Relaxed structures: amorphous Ti37Si33Nb30 oxide

A learned potential made each cell by melting and quenching, and DFT then relaxed it at 0 K.

A cell of the glass, with its volume free (Nb10O69Si10Ti12), relaxed in r2SCAN+rVV10:
101
Lattice="11.1281 0 0 0 11.1281 0 0 0 11.1281" pbc="T T T"
O 0.625 1.879 0.092
O 9.307 3.317 0.333
Ti 3.204 3.601 0.257
Nb 3.542 6.922 0.324
Nb 10.283 9.199 0.372
O 3.139 1.656 0.525
Si 10.631 6.331 0.628
O 0.429 7.686 0.608
Ti 6.771 10.404 0.6
Nb 6.282 4.815 0.709
O 9.137 6.913 0.702
O 0.121 10.678 0.799
Nb 9.8 1.655 0.914
O 4.375 5.097 0.891
O 5.587 0.65 1.307
O 8.175 0.678 1.539
Ti 1.57 0.891 1.63
O 6.43 3.28 1.701
O 6.67 8.944 1.656
O 0.088 5.331 1.783
O 7.004 6.003 1.885
O 2.538 3.807 1.97
O 3.254 7.686 1.995
O 2.425 10.337 2.038
O 9.363 9.038 2.068
Nb 7.996 7.717 2.249
O 11.032 1.58 2.328
Ti 6.886 1.613 2.499
O 2.252 1.578 3.215
Nb 2.481 8.977 3.268
Si 2.49 3.157 3.446
O 9.628 6.656 3.393
O 8.248 2.52 3.458
Nb 0.071 5.885 3.612
O 1.3 7.214 3.673
O 6.251 0.565 3.845
O 7.479 7.912 3.986
O 1.238 4.008 4.21
O 1.074 9.77 4.26
O 3.8 3.341 4.384
O 3.805 9.263 4.546
O 9.697 9.411 4.771
Ti 8.326 2.709 5.228
O 6.139 2.442 5.445
Si 6.508 0.654 5.463
Si 0.035 9.535 5.473
Nb 8.204 8.672 5.633
O 6.734 9.988 5.612
O 10.107 2.833 5.727
Si 4.757 3.267 5.704
O 10.695 5.499 5.701
O 8.108 4.46 5.769
O 8.018 1.03 5.922
Ti 0.548 3.541 5.934
O 5.703 7.677 5.965
Ti 4.967 9.33 6.03
O 5.085 4.764 6.161
O 2.876 6.74 6.279
O 8.521 6.929 6.257
O 0.399 8.161 6.253
O 1.368 2.036 6.365
O 5.192 0.286 6.457
Si 9.127 5.476 6.468
O 0.177 10.773 6.504
Ti 4.641 6.394 6.764
Ti 1.185 6.64 6.813
O 3.991 2.505 6.927
O 2.781 0.063 7.068
Si 1.267 0.619 7.141
O 9.009 9.217 7.212
O 1.29 4.657 7.34
Si 4.077 0.977 7.458
O 4.505 9.134 7.767
O 9.406 5.166 8.034
O 4.807 6.533 8.498
O 7.924 11.092 8.472
O 1.183 6.768 8.611
O 0.937 0.921 8.703
O 8.27 2.717 8.771
O 7.056 8.268 8.943
O 4.353 0.909 9.024
Ti 8.552 9.42 8.956
O 10.927 3.334 9.131
Nb 1.06 4.997 9.28
Si 8.107 1.231 9.428
Nb 5.252 8.336 9.395
Ti 8.981 4.163 9.594
O 10.221 8.948 9.606
Si 0.838 2.192 9.663
O 2.15 3.23 9.672
O 9.509 0.965 10.249
O 3.28 8.19 10.194
O 7.44 4.846 10.323
O 6.802 1.214 10.392
O 10.654 5.456 10.367
O 5.496 9.927 10.484
O 4.876 3.157 10.646
Ti 4.912 1.334 10.741
O 2.335 5.437 10.684
O 8.35 9.783 10.916
O 5.393 7.087 10.997

A cell of the glass, with its volume free (Nb8O66Si11Ti12), relaxed in r2SCAN+rVV10:
97
Lattice="10.7417 0 0 0 10.7417 0 0 0 10.7417" pbc="T T T"
O 0.746 1.312 0.208
Si 9.37 7.493 0.3
O 7.784 7.798 0.321
O 9.552 5.888 0.64
O 7.217 4.704 0.796
Ti 6.284 0.542 1.077
Nb 10.228 2.391 1.168
O 0.819 3.853 1.247
O 3.274 5.164 1.165
O 3.33 8.119 1.386
O 7.583 10.195 1.373
O 9.833 8.498 1.477
O 1.348 9.842 1.601
O 6.722 2.22 1.758
Ti 4.413 6.575 1.934
O 4.905 10.514 1.982
Ti 10.615 5.242 2.072
O 0.901 6.775 2.063
Ti 7.53 8.351 2.078
O 5.896 7.599 2.221
Ti 3.088 10.279 2.216
O 9.202 3.77 2.34
Nb 7.227 3.909 2.398
O 9.731 1.069 2.494
Nb 0.664 8.541 2.742
O 5.319 4.871 2.758
O 2.729 1.238 2.866
O 8.434 7.056 3.141
O 3.659 6.755 3.643
O 2.57 9.271 3.673
O 7.38 9.525 3.709
O 0.002 5.229 3.912
O 10.144 9.346 3.881
O 3.195 3.685 3.963
Nb 9.091 0.202 4.052
Si 2.458 2.24 4.094
Si 4.72 4.205 4.125
O 7.632 1.455 4.218
O 5.563 2.821 4.212
O 7.517 4.856 4.15
O 0.92 2.601 4.369
Si 7.93 6.369 4.534
O 1.117 7.539 4.655
Ti 3.017 7.836 4.882
O 5.401 0.302 5.119
Si 6.294 1.671 5.065
O 6.824 7.367 5.227
Ti 6.52 9.148 5.208
O 10.053 0.947 5.379
O 3.006 1.435 5.508
O 4.977 5.032 5.497
O 4.562 8.795 5.474
Nb 0.211 6.053 5.559
O 9.12 6.382 5.677
Ti 10.72 2.718 5.986
O 7.977 10.042 6.017
O 0.69 4.466 6.349
O 2.785 6.459 6.299
O 9.018 3.22 6.431
Ti 4.044 10.404 6.391
O 6.589 2.12 6.588
O 2.395 9.384 6.586
Si 2.692 2.113 7.016
O 3.379 3.539 7.009
Nb 4.018 5.388 7.103
O 1.099 2.093 7.313
O 10.184 9.493 7.285
Si 7.964 2.462 7.399
Si 8.773 10.243 7.44
O 0.508 6.988 7.503
O 5.419 10.133 7.542
Ti 1.121 8.906 7.818
O 3.319 0.931 7.949
O 8.711 1.077 7.861
O 5.174 6.68 7.891
O 7.477 3.377 8.641
O 7.801 9.539 8.557
O 9.557 5.179 8.704
Si 10.7 6.297 8.881
Si 6.288 9.974 8.916
O 1.122 10.388 8.893
O 3.634 5.007 9.032
O 2.446 8.163 9.197
O 7.152 6.056 9.33
Si 5.83 6.923 9.381
O 5.613 8.607 9.545
O 10.186 7.661 9.646
O 1.115 5.571 9.748
Nb 2.171 0.821 9.82
Ti 8.191 4.587 9.78
O 6.07 0.429 9.952
O 2.748 2.658 10.034
Nb 2.521 4.509 10.397
Ti 3.685 8.436 10.386
O 9.148 2.917 10.59
O 4.775 6.738 10.611
O 3.314 10.385 10.701
